Relaxed point defects in Sr5Ga6O14 (P21/c)

Each is one defect in a periodic cell, named by the atoms that it adds and removes. Nearby atoms may have rearranged, and its site needn't be the most stable one. Unless it was free, the lattice is the bulk crystal's, which may come from another functional.

Os in place of one Sr atom (Ga24O56OsSr19, atomic moments summing to 1.9 μB), loosely relaxed in r2SCAN:
100
Lattice="8.1558 -8.1909 -0.0025 -8.1558 -8.1909 0.0025 -7.7157 0 -10.8826" pbc="T T T"
Sr -2.889 -6.105 -10.869
Sr -7.555 -8.161 -10.839
Sr -9.007 -11.476 -10.534
Sr -9.046 -3.44 -10.517
O -8.645 -14.08 -9.909
O -8.616 -5.915 -9.829
O -14.012 -8.943 -9.631
O -11.102 -11.872 -9.509
O -3.032 -11.729 -9.528
O -4.987 -14.187 -9.389
O -11.265 -8.222 -9.391
O -2.981 -8.172 -9.31
O -5.101 -6.113 -9.346
O -0.45 -9.717 -9.186
O -5.793 -8.996 -9.213
O -8.588 -9.584 -9.107
O -6.4 -3.479 -9.136
O -6.686 -11.742 -9.015
Ga -12.942 -7.732 -8.74
Ga -4.629 -7.738 -8.508
Ga -6.893 -1.813 -8.477
Ga -6.974 -10.063 -8.221
Ga -10.041 -8.873 -8.205
Ga -1.773 -8.939 -8.165
Ga -5.624 -12.977 -8.137
Ga -0.538 -5.866 -8.12
Ga -5.648 -4.825 -8.093
Ga -8.725 -5.99 -8.016
Ga -2.875 -11.767 -7.731
Ga -2.831 -3.629 -7.702
O -6.973 -13.971 -7.258
O -0.747 -7.596 -7.254
O -7.099 -5.522 -7.168
O -1.688 -13.014 -7.1
O -9.267 -7.558 -7.139
O -10.693 -10.119 -6.978
O -1.513 -4.773 -7.021
O -4.48 -12.293 -6.891
O -2.361 -10.147 -6.9
Os 1.317 -7.798 -6.91
O -4.409 -4.222 -6.874
O -4.864 -16.051 -6.836
O -4.534 -7.697 -6.708
O 1.184 -9.883 -6.613
O -6.992 -9.896 -6.425
Sr -6.691 -7.367 -5.692
Sr 0.017 -12.201 -5.474
Sr -3.179 -14.477 -5.446
Sr -4.54 -10.103 -5.422
Sr -3.172 -6.112 -5.365
Sr -4.721 -1.95 -5.347
Sr -9.176 -9.187 -5.19
Sr 0.573 -4.596 -5.181
Sr -0.801 -8.666 -4.933
O -8.814 -6.299 -4.449
O -0.909 -6.285 -4.266
O -3.144 -0.428 -4.196
O -3.115 -8.588 -4.101
O -3.177 -12.283 -3.975
O -3.403 -3.907 -3.953
O -5.242 -6.253 -3.866
O 2.894 -6.128 -3.939
O 1.897 -11.676 -3.815
O -5.958 -11.511 -3.767
O -0.691 -10.69 -3.656
O 1.504 -8.882 -3.676
O -0.603 -2.858 -3.726
O -6.776 -8.811 -3.62
Ga -4.762 -12.745 -3.09
Ga -4.946 -4.561 -3.102
Ga -7.181 -10.471 -2.855
Ga 0.959 -10.427 -2.794
Ga 2.254 -7.445 -2.824
Ga -2.101 -3.396 -2.763
Ga -2.026 -11.563 -2.746
Ga -0.725 -14.44 -2.645
Ga -5.867 -7.506 -2.64
Ga -0.846 -6.314 -2.472
Ga 5.078 -8.598 -2.391
Ga -3.029 -8.685 -2.306
O 0.883 -6.645 -1.815
O -1.87 -15.574 -1.709
O -1.115 -12.841 -1.749
O -7.275 -6.715 -1.74
O -1.491 -4.771 -1.66
O -2.585 -2.039 -1.555
O -2.704 -10.357 -1.51
O -4.612 -8.119 -1.456
O 3.48 -8.081 -1.549
O -1.75 -7.612 -1.511
O -4.769 -4.496 -1.301
O 3.474 -4.529 -1.287
O 0.835 -2.417 -1.053
O 0.922 -10.468 -0.975
Sr 1.255 -13.04 -0.314
Sr 1.349 -4.85 -0.315
Sr -0.136 -0.13 -0.189
Sr -4.781 -10.363 -0.065
Sr 3.37 -10.247 -0.079
Sr -3.331 -6.136 -0.055

Os in place of one Sr atom (Ga24O56OsSr19, charge +2, atomic moments summing to 1.9 μB), relaxed in r2SCAN:
100
Lattice="8.1558 -8.1909 -0.0025 -8.1558 -8.1909 0.0025 -7.7157 0 -10.8826" pbc="T T T"
Sr -12.478 -10.299 -10.87
Sr -4.429 -10.218 -10.845
Sr -8.934 -11.447 -10.608
Sr -9.1 -3.238 -10.632
O -8.306 -14.697 -9.923
O -8.636 -5.858 -9.87
O -11.038 -11.903 -9.623
O -2.98 -11.69 -9.541
O -14.325 -8.588 -9.485
O -0.405 -9.404 -9.395
O -11.347 -8.374 -9.448
O -3.131 -8.205 -9.431
O -5.092 -6.031 -9.381
O -4.894 -14.119 -9.339
O -5.948 -8.879 -9.227
O -6.349 -3.322 -9.206
O -6.595 -11.688 -9.106
O -8.656 -9.625 -9.123
Ga -4.709 -7.684 -8.554
Ga -12.879 -7.641 -8.648
Ga -6.972 -1.751 -8.391
Ga -7.03 -10.049 -8.256
Ga -1.872 -8.845 -8.281
Ga -10.09 -8.892 -8.198
Ga -5.617 -12.924 -8.102
Ga -0.382 -6.127 -8.078
Ga -8.718 -5.94 -8.056
Ga -5.637 -4.731 -8.149
Ga -2.775 -3.66 -7.816
Ga -2.841 -11.768 -7.744
O -1.469 -4.854 -7.275
O -6.964 -13.824 -7.209
O -0.99 -7.626 -7.196
O -9.282 -7.522 -7.218
O -7.056 -5.517 -7.247
O -1.611 -12.957 -7.06
O -10.594 -10.201 -6.963
O -2.355 -10.114 -7.017
O -4.556 -16.003 -6.854
O -4.433 -12.268 -6.874
O -4.358 -4.197 -6.947
O -4.538 -7.737 -6.757
O 1.127 -9.981 -6.588
O -7.069 -9.988 -6.441
Sr -6.639 -7.386 -5.762
Sr 1.543 -7.461 -5.727
Sr -3.15 -14.347 -5.451
Sr -3.08 -6.213 -5.492
Sr -4.636 -10.168 -5.393
Sr -7.937 -4.094 -5.443
Sr 0.22 -4.095 -5.443
Sr -4.569 -2.032 -5.431
Sr -9.26 -8.92 -5.157
Sr -1.077 -8.994 -5.124
O -0.647 -6.395 -4.449
O -8.845 -6.398 -4.301
O -3.178 -8.647 -4.132
O -3.284 -4.113 -4.014
O -3.161 -0.376 -4.033
O -3.358 -12.183 -3.937
O -5.358 -6.268 -3.871
O 2.875 -6.177 -3.923
O -6.107 -3.429 -3.829
O 1.573 -8.863 -3.671
O -6.732 -8.752 -3.692
O -0.753 -2.557 -3.679
O -6.246 -11.524 -3.611
O -0.66 -10.862 -3.641
Ga -4.942 -12.719 -3.068
Ga -4.875 -4.615 -3.144
Ga 1.004 -10.444 -2.833
Ga -7.336 -10.252 -2.809
Ga -2.1 -3.456 -2.786
Ga -2.078 -11.648 -2.736
Ga 2.374 -7.489 -2.69
Ga -5.844 -7.537 -2.608
Ga -0.688 -6.331 -2.634
Ga -0.745 -14.629 -2.498
Ga -3.01 -8.698 -2.334
Ga 5.162 -8.74 -2.239
O 0.936 -6.763 -1.766
O -1.119 -4.692 -1.784
O -1.367 -13.059 -1.682
O -1.774 -7.497 -1.664
O -2.619 -10.347 -1.502
O -4.588 -8.181 -1.458
O -7.31 -6.972 -1.495
O -2.822 -2.262 -1.549
O 3.63 -8.006 -1.439
O 6.606 -7.789 -1.403
O -4.732 -4.691 -1.347
O 3.32 -4.479 -1.262
O 0.92 -10.525 -1.019
O 0.587 -1.678 -0.965
Sr 1.389 -13.142 -0.261
Sr 1.216 -4.943 -0.277
Os -8.157 -8.187 -0.003
Sr -0.005 -8.198 -0.009
Sr -3.287 -6.162 -0.044
Sr 4.76 -6.084 -0.02

Os in place of one Sr atom (Ga24O56OsSr19, charge +4, atomic moments summing to 1.9 μB), loosely relaxed in r2SCAN:
100
Lattice="8.1558 -8.1909 -0.0025 -8.1558 -8.1909 0.0025 -7.7157 0 -10.8826" pbc="T T T"
Sr -7.765 -8.151 -10.871
Sr -2.865 -6.142 -10.804
Sr -12.589 -10.066 -10.685
Sr -9.024 -11.526 -10.561
Sr -9.333 -3.461 -10.449
O -8.587 -14.203 -9.802
O -8.73 -5.814 -9.815
O -11.164 -11.847 -9.595
O -3.257 -8.319 -9.538
O -5.117 -5.969 -9.404
O -5.025 -14.179 -9.303
O -6.023 -8.848 -9.279
O -6.11 -0.486 -9.256
O -3.352 -11.822 -9.215
O -11.423 -8.207 -9.216
O -6.515 -11.663 -9.091
O -8.71 -9.645 -9.128
O -0.638 -9.735 -9.014
O -6.421 -3.261 -8.914
Ga -4.79 -7.655 -8.624
Ga -5.021 -12.55 -8.484
Ga -13.029 -7.604 -8.472
Ga -7.051 -10.034 -8.297
Ga -10.054 -8.838 -8.16
Ga -2.095 -8.848 -8.229
Ga -7.097 -1.663 -8.243
Ga -5.611 -4.727 -8.087
Ga -0.594 -6.078 -8.001
Ga -8.669 -5.896 -7.998
Ga -2.728 -3.606 -7.786
Ga -2.789 -11.75 -7.414
O -9.251 -7.49 -7.157
O -1.591 -7.405 -7.217
O -7.028 -5.498 -7.164
O -1.264 -4.571 -7.148
O -10.686 -10.105 -6.967
O -1.486 -12.892 -6.929
O -2.58 -10.034 -6.876
O -4.284 -4.233 -6.902
O -4.639 -7.693 -6.826
O 1.031 -6.35 -6.833
O -4.469 -12.361 -6.735
O -4.895 -15.932 -6.535
O -7.059 -9.976 -6.49
O 1.04 -9.186 -6.443
Sr -6.723 -7.429 -5.787
Sr -7.476 -12.35 -5.592
Sr -2.928 -14.515 -5.46
Sr -4.687 -9.986 -5.467
Os 1.667 -7.51 -5.528
Sr -3.247 -6.149 -5.531
Sr -4.451 -2.108 -5.35
Sr -1.189 -8.888 -5.219
Sr -9.121 -9.14 -5.145
Sr -7.867 -4.345 -5.121
O -0.087 -6.687 -4.532
O -8.788 -6.495 -4.374
O 2.733 -6.261 -4.317
O -3.282 -8.471 -4.168
O -3.071 -0.472 -4.19
O -3.046 -12.41 -4.022
O 1.696 -8.584 -3.963
O -5.427 -6.096 -3.892
O -3.264 -4.041 -3.914
O -5.884 -11.523 -3.818
O -0.467 -2.827 -3.765
O 2.119 -11.422 -3.75
O -0.612 -10.674 -3.725
O -6.62 -8.848 -3.718
Ga -4.712 -12.796 -3.375
Ga -4.856 -4.511 -3.026
Ga -7.063 -10.448 -2.85
Ga 1.003 -10.262 -2.854
Ga -1.95 -11.576 -2.781
Ga -1.907 -3.474 -2.798
Ga -5.875 -7.477 -2.698
Ga -0.601 -6.456 -2.686
Ga -0.761 -14.569 -2.569
Ga 2.541 -7.132 -2.552
Ga 5.149 -8.762 -2.382
Ga -3.097 -8.722 -2.392
O -1.047 -12.874 -1.796
O -1.745 -7.611 -1.786
O 3.318 -5.473 -1.786
O -1.143 -4.867 -1.833
O 3.455 -8.445 -1.699
O -7.315 -6.877 -1.699
O 0.939 -6.807 -1.739
O -2.828 -10.427 -1.615
O 6.213 -7.447 -1.631
O -4.611 -8.072 -1.472
O -2.44 -2.17 -1.545
O -4.763 -4.534 -1.213
O 0.831 -10.294 -1.069
O 1.061 -2.372 -1.038
Sr 1.276 -4.804 -0.361
Sr 1.204 -13.205 -0.271
Sr -3.38 -6.295 -0.12
Sr -0.215 -0.218 -0.117
Sr 3.165 -10.216 -0.047

Os in place of one Sr atom (Ga24O56OsSr19, charge -2), loosely relaxed in r2SCAN:
100
Lattice="8.1558 -8.1909 -0.0025 -8.1558 -8.1909 0.0025 -7.7157 0 -10.8826" pbc="T T T"
Sr -7.632 -8.212 -10.876
Sr -2.903 -6.129 -10.844
Sr -8.998 -11.589 -10.466
Sr -9.005 -3.414 -10.499
O -8.65 -14.118 -9.877
O -13.997 -8.953 -9.784
O -8.584 -5.942 -9.839
O -3.023 -11.83 -9.582
O -11.12 -11.859 -9.5
O -5.02 -14.185 -9.441
O -11.318 -8.221 -9.373
O -3.089 -8.24 -9.353
O -5.092 -6.056 -9.317
O -0.543 -9.677 -9.227
O -5.888 -8.945 -9.208
O -8.634 -9.638 -9.121
O -6.479 -3.399 -9.067
O -6.633 -11.732 -9.03
Ga -13.074 -7.749 -8.698
Ga -4.686 -7.715 -8.514
Ga -6.947 -1.639 -8.422
Ga -7.013 -10.078 -8.223
Ga -10.085 -8.89 -8.217
Ga -1.851 -8.944 -8.158
Ga -5.614 -13.018 -8.13
Ga -0.408 -6.075 -8.063
Ga -5.665 -4.746 -8.076
Ga -8.696 -6.016 -8.025
Ga -2.876 -11.816 -7.778
Ga -2.792 -3.659 -7.688
O -6.891 -13.939 -7.152
O -9.204 -7.604 -7.178
O -7.081 -5.541 -7.165
O -1.046 -7.615 -7.132
O -9.832 -4.858 -7.128
O -1.431 -4.788 -7.099
O -2.453 -10.203 -6.953
O -10.681 -10.136 -6.963
Os 1.301 -7.861 -6.999
O -4.458 -12.3 -6.903
O -4.382 -4.231 -6.869
O -4.727 -15.889 -6.814
O -4.57 -7.749 -6.715
O 0.962 -10.045 -6.472
O -7.036 -9.96 -6.42
Sr -6.697 -7.383 -5.698
Sr -3.248 -14.432 -5.473
Sr 0.035 -12.143 -5.531
Sr -4.845 -1.749 -5.483
Sr -4.502 -10.127 -5.427
Sr -3.09 -6.199 -5.434
Sr 0.455 -4.41 -5.31
Sr -9.243 -9.103 -5.167
Sr -0.663 -8.666 -4.935
O -8.845 -6.358 -4.45
O -0.826 -6.235 -4.271
O -3.19 -0.433 -4.162
O -3.044 -8.608 -4.133
O -3.199 -12.189 -3.954
O -3.307 -4.017 -3.983
O -5.225 -6.28 -3.923
O 1.955 -11.675 -3.847
O -5.998 -11.535 -3.775
O 3.005 -6.149 -3.84
O -0.636 -2.767 -3.718
O -0.637 -10.71 -3.635
O 1.56 -8.876 -3.607
O -6.753 -8.81 -3.632
Ga -4.886 -4.584 -3.177
Ga -4.766 -12.711 -3.064
Ga -7.189 -10.457 -2.853
Ga 1.022 -10.46 -2.794
Ga 2.289 -7.432 -2.753
Ga -2.101 -3.393 -2.759
Ga -1.997 -11.537 -2.733
Ga -5.854 -7.493 -2.662
Ga -0.734 -14.455 -2.65
Ga -0.8 -6.263 -2.479
Ga 5.062 -8.611 -2.362
Ga -2.986 -8.669 -2.336
O -7.264 -6.696 -1.769
O 0.905 -6.643 -1.761
O -1.862 -15.597 -1.699
O -1.141 -12.861 -1.745
O -1.412 -4.725 -1.648
O -2.622 -10.313 -1.484
O -4.583 -8.126 -1.51
O 3.498 -8.069 -1.467
O -1.752 -7.55 -1.543
O -2.647 -2.069 -1.55
O -4.745 -4.552 -1.366
O 3.481 -4.499 -1.257
O 0.837 -2.427 -1.06
O 0.975 -10.507 -0.973
Sr 1.314 -13.032 -0.336
Sr 1.355 -4.826 -0.272
Sr -4.735 -10.319 -0.063
Sr -0.108 -0.044 -0.112
Sr 3.386 -10.226 -0.019
Sr -3.352 -6.136 -0.011

Os in place of one Sr atom (Ga24O56OsSr19, charge -1, atomic moments summing to 1 μB), loosely relaxed in r2SCAN:
100
Lattice="8.1558 -8.1909 -0.0025 -8.1558 -8.1909 0.0025 -7.7157 0 -10.8826" pbc="T T T"
Sr -7.574 -8.172 -10.842
Sr -2.889 -6.106 -10.85
Sr -8.996 -11.507 -10.507
Sr -9.045 -3.438 -10.512
O -8.642 -14.103 -9.892
O -14.014 -8.926 -9.797
O -8.613 -5.923 -9.835
O -3.043 -11.756 -9.557
O -11.095 -11.886 -9.506
O -4.998 -14.18 -9.408
O -11.318 -8.24 -9.379
O -3.022 -8.184 -9.334
O -5.113 -6.085 -9.335
O -0.49 -9.71 -9.225
O -5.814 -8.99 -9.218
O -8.607 -9.589 -9.109
O -6.393 -3.408 -9.109
O -6.706 -11.752 -8.992
Ga -13.047 -7.753 -8.72
Ga -4.651 -7.724 -8.516
Ga -6.897 -1.686 -8.486
Ga -6.989 -10.062 -8.22
Ga -10.078 -8.879 -8.212
Ga -1.795 -8.941 -8.181
Ga -5.638 -13.007 -8.13
Ga -0.492 -5.966 -8.092
Ga -5.657 -4.777 -8.087
Ga -8.732 -5.995 -8.02
Ga -2.9 -11.781 -7.756
Ga -2.803 -3.657 -7.696
O -6.932 -14.028 -7.226
O -9.264 -7.57 -7.153
O -0.835 -7.633 -7.221
O -7.107 -5.51 -7.179
O -1.708 -13.024 -7.119
O -10.679 -10.143 -6.975
Os 1.375 -7.905 -6.961
O -1.469 -4.793 -7.035
O -4.499 -12.281 -6.897
O -2.407 -10.164 -6.935
O -4.389 -4.237 -6.87
O -4.752 -16.011 -6.797
O -4.554 -7.698 -6.715
O 1.083 -9.972 -6.539
O -6.989 -9.868 -6.427
Sr -6.701 -7.341 -5.689
Sr -3.198 -14.479 -5.468
Sr 0.009 -12.147 -5.521
Sr -4.53 -10.086 -5.44
Sr -3.151 -6.141 -5.382
Sr -4.752 -1.893 -5.376
Sr -9.184 -9.193 -5.206
Sr 0.585 -4.606 -5.201
Sr -0.735 -8.661 -4.949
O -8.81 -6.289 -4.454
O -0.889 -6.278 -4.251
O -3.136 -0.422 -4.19
O -3.08 -8.594 -4.121
O -3.17 -12.287 -3.963
O -3.389 -3.917 -3.97
O -5.228 -6.263 -3.88
O 2.878 -6.117 -3.924
O 1.897 -11.687 -3.823
O -5.946 -11.497 -3.781
O -0.683 -10.686 -3.652
O -0.601 -2.867 -3.741
O 1.523 -8.885 -3.635
O -6.789 -8.803 -3.623
Ga -4.761 -12.732 -3.086
Ga -4.933 -4.565 -3.125
Ga -7.182 -10.472 -2.865
Ga 0.968 -10.447 -2.788
Ga 2.253 -7.432 -2.797
Ga -2.1 -3.394 -2.772
Ga -0.716 -14.432 -2.652
Ga -2.011 -11.563 -2.744
Ga -5.863 -7.505 -2.647
Ga -0.845 -6.306 -2.456
Ga 5.08 -8.59 -2.388
Ga -3.006 -8.694 -2.326
O 0.885 -6.63 -1.786
O -1.877 -15.553 -1.717
O -1.102 -12.838 -1.742
O -7.266 -6.706 -1.75
O -1.512 -4.77 -1.658
O -2.591 -2.038 -1.566
O -2.682 -10.356 -1.506
O -4.592 -8.128 -1.491
O 3.489 -8.064 -1.534
O -1.748 -7.614 -1.507
O -4.769 -4.503 -1.32
O 3.473 -4.528 -1.281
O 0.819 -2.446 -1.072
O 0.936 -10.486 -0.966
Sr 1.277 -13.05 -0.307
Sr 1.354 -4.83 -0.287
Sr -0.146 -0.11 -0.19
Sr -4.754 -10.348 -0.06
Sr 3.382 -10.241 -0.078
Sr -3.364 -6.16 -0.028

Os in place of one Sr atom (Ga24O56OsSr19, charge +1, atomic moments summing to 2.9 μB), loosely relaxed in r2SCAN:
100
Lattice="8.1558 -8.1909 -0.0025 -8.1558 -8.1909 0.0025 -7.7157 0 -10.8826" pbc="T T T"
Sr -2.9 -6.104 -10.87
Sr -7.538 -8.167 -10.847
Sr -9.005 -11.467 -10.548
Sr -9.081 -3.427 -10.546
O -8.627 -14.095 -9.908
O -8.614 -5.897 -9.832
O -14.004 -8.926 -9.582
O -11.087 -11.889 -9.512
O -3.038 -11.698 -9.502
O -4.983 -14.182 -9.405
O -11.209 -8.229 -9.41
O -2.942 -8.156 -9.296
O -5.104 -6.146 -9.348
O -0.424 -9.731 -9.177
O -5.763 -9.036 -9.21
O -8.558 -9.595 -9.107
O -6.361 -3.53 -9.139
O -6.714 -11.784 -8.982
Ga -12.863 -7.719 -8.798
Ga -6.866 -1.889 -8.552
Ga -4.61 -7.766 -8.512
Ga -6.955 -10.083 -8.214
Ga -1.755 -8.956 -8.163
Ga -10 -8.887 -8.201
Ga -5.575 -12.965 -8.14
Ga -0.537 -5.842 -8.129
Ga -5.628 -4.879 -8.077
Ga -8.72 -5.982 -8.019
Ga -2.855 -11.755 -7.707
Ga -2.828 -3.624 -7.706
O -0.682 -7.607 -7.265
O -6.94 -13.986 -7.242
O -1.684 -13.019 -7.082
O -9.253 -7.557 -7.14
O -7.098 -5.521 -7.149
O -10.703 -10.111 -6.979
O -1.501 -4.768 -7.015
O -4.889 -15.927 -6.893
O -4.466 -12.28 -6.875
O -2.328 -10.134 -6.87
Os 1.33 -7.736 -6.886
O -4.401 -4.223 -6.873
O 1.244 -9.704 -6.71
O -4.519 -7.698 -6.711
O -6.989 -9.902 -6.418
Sr -6.672 -7.395 -5.701
Sr -3.175 -14.461 -5.434
Sr -0.02 -12.321 -5.374
Sr -4.554 -10.114 -5.399
Sr -3.204 -6.095 -5.349
Sr -4.699 -1.982 -5.328
Sr -9.179 -9.151 -5.165
Sr 0.537 -4.529 -5.181
Sr -0.906 -8.694 -4.906
O -8.833 -6.346 -4.428
O -0.922 -6.286 -4.292
O -3.168 -0.422 -4.205
O -3.159 -8.593 -4.076
O -3.182 -12.3 -3.97
O 2.866 -6.123 -3.97
O -3.417 -3.893 -3.961
O -5.262 -6.244 -3.862
O 1.891 -11.667 -3.823
O -5.971 -11.501 -3.75
O -0.705 -10.695 -3.658
O 1.484 -8.879 -3.729
O -0.611 -2.841 -3.713
O -6.787 -8.804 -3.611
Ga -4.781 -12.751 -3.094
Ga -4.955 -4.554 -3.098
Ga 2.234 -7.447 -2.853
Ga -7.189 -10.457 -2.829
Ga 0.95 -10.411 -2.806
Ga -2.112 -3.391 -2.768
Ga -2.041 -11.564 -2.74
Ga -0.733 -14.458 -2.622
Ga -5.873 -7.503 -2.634
Ga -0.859 -6.32 -2.492
Ga 5.057 -8.596 -2.395
Ga -3.049 -8.69 -2.281
O -1.112 -12.84 -1.758
O 0.869 -6.653 -1.838
O -1.89 -15.581 -1.697
O -7.28 -6.715 -1.726
O -1.513 -4.781 -1.676
O 3.45 -8.09 -1.573
O -2.6 -2.037 -1.562
O -2.718 -10.365 -1.501
O -1.748 -7.622 -1.519
O -4.628 -8.116 -1.434
O -4.766 -4.481 -1.3
O 3.455 -4.535 -1.289
O 0.926 -10.464 -0.987
O 0.829 -2.409 -1.024
Sr 1.259 -13.029 -0.326
Sr 1.324 -4.877 -0.324
Sr -0.15 -0.107 -0.184
Sr -4.781 -10.389 -0.072
Sr 3.375 -10.253 -0.101
Sr -3.313 -6.133 -0.085

Os in place of one Sr atom (Ga24O56OsSr19, charge +3, atomic moments summing to 2.8 μB), loosely relaxed in r2SCAN:
100
Lattice="8.1558 -8.1909 -0.0025 -8.1558 -8.1909 0.0025 -7.7157 0 -10.8826" pbc="T T T"
Sr -2.893 -6.211 -10.837
Sr -12.598 -10.044 -10.643
Sr -9.058 -11.594 -10.506
Sr -9.314 -3.455 -10.446
O -8.605 -14.195 -9.814
O -8.739 -5.822 -9.819
O -11.203 -11.843 -9.566
O -3.276 -8.333 -9.507
O -5.021 -14.165 -9.362
O -5.122 -5.966 -9.388
O -6.052 -8.833 -9.281
O -3.367 -11.819 -9.23
O -11.452 -8.18 -9.194
O -6.109 -0.478 -9.238
O -6.533 -11.65 -9.106
O -8.742 -9.658 -9.13
O -0.637 -9.717 -9.022
O -6.439 -3.25 -8.892
Ga -4.809 -7.655 -8.612
Ga -5.053 -12.564 -8.496
Ga -13.075 -7.551 -8.417
Ga -7.076 -10.027 -8.302
Ga -10.091 -8.84 -8.159
Ga -2.086 -8.841 -8.216
Ga -7.105 -1.64 -8.216
Ga -5.621 -4.716 -8.077
Ga -0.526 -6.086 -7.995
Ga -8.681 -5.914 -8.004
Ga -2.738 -3.617 -7.759
Ga -2.813 -11.75 -7.433
O -9.248 -7.508 -7.155
O -1.572 -7.397 -7.215
O -7.045 -5.499 -7.166
O -1.251 -4.571 -7.163
O -1.524 -12.914 -6.95
O -10.695 -10.111 -6.953
O 1.143 -6.314 -6.985
O -2.565 -10.043 -6.87
O -4.298 -4.238 -6.882
O -4.495 -12.339 -6.752
O -4.65 -7.698 -6.815
O -4.869 -15.97 -6.535
O -7.063 -9.98 -6.494
O 1.007 -9.188 -6.423
Sr -6.739 -7.42 -5.771
Sr -7.439 -12.392 -5.612
Sr -2.96 -14.543 -5.462
Sr -4.693 -9.986 -5.473
Os 1.615 -7.476 -5.525
Sr -3.234 -6.15 -5.538
Sr -4.515 -2.02 -5.358
Sr -9.128 -9.178 -5.161
Sr -1.186 -8.874 -5.2
Sr -7.912 -4.312 -5.15
O -0.107 -6.673 -4.528
O -8.784 -6.477 -4.381
O 2.701 -6.241 -4.326
O -3.295 -8.493 -4.16
O -3.056 -0.469 -4.164
O -3.045 -12.42 -4.005
O 1.781 -8.634 -3.865
O -5.383 -6.13 -3.908
O -3.241 -4.045 -3.933
O -5.869 -11.515 -3.82
O 2.105 -11.477 -3.792
O -0.454 -2.846 -3.768
O -0.612 -10.667 -3.717
O -6.631 -8.848 -3.711
Ga -4.721 -12.815 -3.371
Ga -4.842 -4.521 -3.068
Ga 1.051 -10.221 -2.913
Ga -1.943 -11.569 -2.77
Ga -7.058 -10.456 -2.848
Ga -1.9 -3.483 -2.8
Ga -5.86 -7.482 -2.701
Ga -0.59 -6.447 -2.683
Ga -0.742 -14.561 -2.574
Ga 2.519 -7.205 -2.581
Ga 5.174 -8.759 -2.36
Ga -3.098 -8.728 -2.383
O -1.049 -12.875 -1.788
O -1.758 -7.595 -1.798
O 3.298 -5.489 -1.791
O -1.122 -4.858 -1.823
O -7.285 -6.843 -1.708
O 0.938 -6.821 -1.724
O -2.809 -10.422 -1.591
O 3.541 -8.351 -1.587
O 6.27 -7.462 -1.627
O -4.614 -8.087 -1.464
O -2.435 -2.183 -1.544
O -4.736 -4.533 -1.253
O 0.888 -10.313 -1.112
O 1.07 -2.374 -1.034
Sr 1.29 -4.822 -0.367
Sr 1.223 -13.126 -0.337
Sr -3.399 -6.294 -0.102
Sr -0.163 -0.173 -0.093
Sr 3.18 -10.199 -0.045
Sr -0.076 -8.209 -0.029

Os in place of one Sr atom (Ga24O56OsSr19, charge -4), loosely relaxed in r2SCAN:
100
Lattice="8.1558 -8.1909 -0.0025 -8.1558 -8.1909 0.0025 -7.7157 0 -10.8826" pbc="T T T"
Sr -7.489 -16.062 -10.802
Sr -12.538 -10.371 -10.843
Sr -7.588 -8.331 -10.791
Sr -2.991 -6.056 -10.652
Sr -9.08 -3.099 -10.657
Sr -8.741 -11.845 -10.576
Os -3.492 -9.345 -10.478
O -8.745 -5.873 -9.905
O -8.535 -14.126 -9.812
O -11.073 -11.891 -9.573
O -3.103 -11.379 -9.611
O -5.242 -6.156 -9.477
O -4.898 -14.094 -9.358
O -11.257 -8.266 -9.449
O -8.816 -9.866 -9.156
O -0.374 -9.571 -9.185
O -13.994 -8.839 -9.198
O -6.416 -3.434 -9.153
O -6.566 -11.592 -9.045
Ga -4.715 -8.064 -8.755
O -6.615 -8.438 -8.597
Ga -12.784 -7.605 -8.572
Ga -2.014 -8.755 -8.453
O -2.571 -6.897 -8.352
Ga -6.979 -1.832 -8.281
Ga -10.097 -8.959 -8.2
Ga -5.68 -4.888 -8.223
Ga -5.768 -12.986 -8.096
Ga -7.232 -10.103 -8.138
Ga -8.77 -5.994 -8.097
Ga -0.739 -6.162 -8.018
Ga -2.906 -11.647 -7.803
Ga -2.838 -3.684 -7.767
O -7.139 -5.56 -7.26
O -1.685 -12.931 -7.211
O -9.315 -7.574 -7.206
O -7.085 -13.762 -7.13
O -0.55 -7.809 -7.147
O -4.462 -12.283 -6.961
O -10.764 -10.167 -6.957
O -2.41 -10.076 -6.99
O -1.535 -4.736 -7.022
O -4.448 -4.306 -6.976
O -4.5 -15.822 -6.775
O -4.624 -8.054 -6.837
O 1.225 -10.141 -6.455
O -7.332 -10.163 -6.318
Sr -6.739 -7.605 -6.082
Sr -3.186 -6.388 -5.858
Sr 1.496 -7.481 -5.77
Sr -3.149 -14.286 -5.475
Sr -4.693 -10.217 -5.454
Sr -7.938 -4.147 -5.501
Sr -4.61 -2.08 -5.401
Sr 0.064 -4.195 -5.326
Sr -1.11 -9.051 -5.224
Sr -9.311 -8.928 -4.993
O -8.882 -6.307 -4.475
O -0.651 -6.556 -4.399
O -3.209 -8.748 -4.158
O -5.29 -6.386 -4.184
O -3.293 -4.078 -4.246
O -3.43 -12.16 -4.012
O -3.309 -0.443 -4.044
O 2.909 -6.258 -3.845
O -6.159 -3.542 -3.771
O -6.26 -11.618 -3.743
O -0.701 -10.905 -3.687
O -6.834 -8.819 -3.699
O 1.653 -8.932 -3.622
O -0.877 -2.65 -3.559
Ga -4.839 -4.775 -3.403
Ga -4.965 -12.753 -3.076
Ga 0.945 -10.489 -2.855
Ga -2.16 -11.653 -2.771
Ga -7.357 -10.408 -2.802
Ga -5.912 -7.48 -2.786
Ga -2.326 -3.642 -2.713
Ga -0.639 -14.494 -2.64
Ga 2.431 -7.568 -2.603
Ga -0.693 -6.467 -2.596
Ga -3.075 -8.768 -2.366
Ga 5.24 -8.727 -2.263
O -1.347 -16.05 -1.891
O -1.575 -13.109 -1.809
O -7.096 -6.408 -1.845
O -1.172 -4.828 -1.802
O 0.949 -6.853 -1.724
O -4.101 -4.784 -1.741
O -4.668 -8.146 -1.566
O -1.741 -7.686 -1.647
O -2.761 -10.41 -1.543
O -2.899 -2.26 -1.548
O 3.758 -7.98 -1.326
O 3.301 -4.527 -1.279
O 0.757 -10.503 -1.062
O 0.87 -2.281 -0.996
Sr 1.149 -4.876 -0.335
Sr 2.639 -11.795 -0.123
Sr -3.219 -6.351 -0.146
